Relaxed crystal structures

Li4Ti3Nb2V3O16 (Cm), relaxed in r2SCAN:
{"group": "Cm", "cell": {"a": 10.217, "b": 5.882, "c": 9.707, "beta": 90.23}, "sites": [["Li", "2a", 0, 0, 0], ["Li", "2a", 0.0021, 0, 0.4946], ["Li", "2a", 0.3342, 0, 0.5857], ["Li", "2a", 0.6665, 0, 0.0859], ["Ti", "2a", 0.176, 0, 0.2626], ["Ti", "4b", 0.0917, 0.253, 0.7695], ["Nb", "2a", 0.3439, 0, 0.9979], ["Nb", "2a", 0.6697, 0, 0.4912], ["V", "2a", 0.8261, 0, 0.7759], ["V", "4b", 0.4134, 0.2371, 0.2753], ["O", "2a", 0.0005, 0, 0.6803], ["O", "2a", 0.0027, 0, 0.1845], ["O", "2a", 0.1672, 0, 0.8923], ["O", "2a", 0.3231, 0, 0.3888], ["O", "2a", 0.4821, 0, 0.1403], ["O", "2a", 0.5194, 0, 0.65], ["O", "2a", 0.6596, 0, 0.8863], ["O", "2a", 0.8333, 0, 0.398], ["O", "4b", 0.0853, 0.2532, 0.3951], ["O", "4b", 0.2369, 0.2718, 0.6453], ["O", "4b", 0.2549, 0.2211, 0.1429], ["O", "4b", 0.4185, 0.2493, 0.8938]]}

Ti8Nb2CrSb5 (I422), relaxed in r2SCAN:
{"group": "I422", "cell": {"a": 10.499, "c": 5.326}, "sites": [["Ti", "16k", 0.0725, 0.2207, 0.7623], ["Nb", "4c", 0, 0.5, 0], ["Cr", "2a", 0, 0, 0], ["Sb", "2b", 0, 0, 0.5], ["Sb", "8j", 0.3324, 0.8324, 0.25]]}
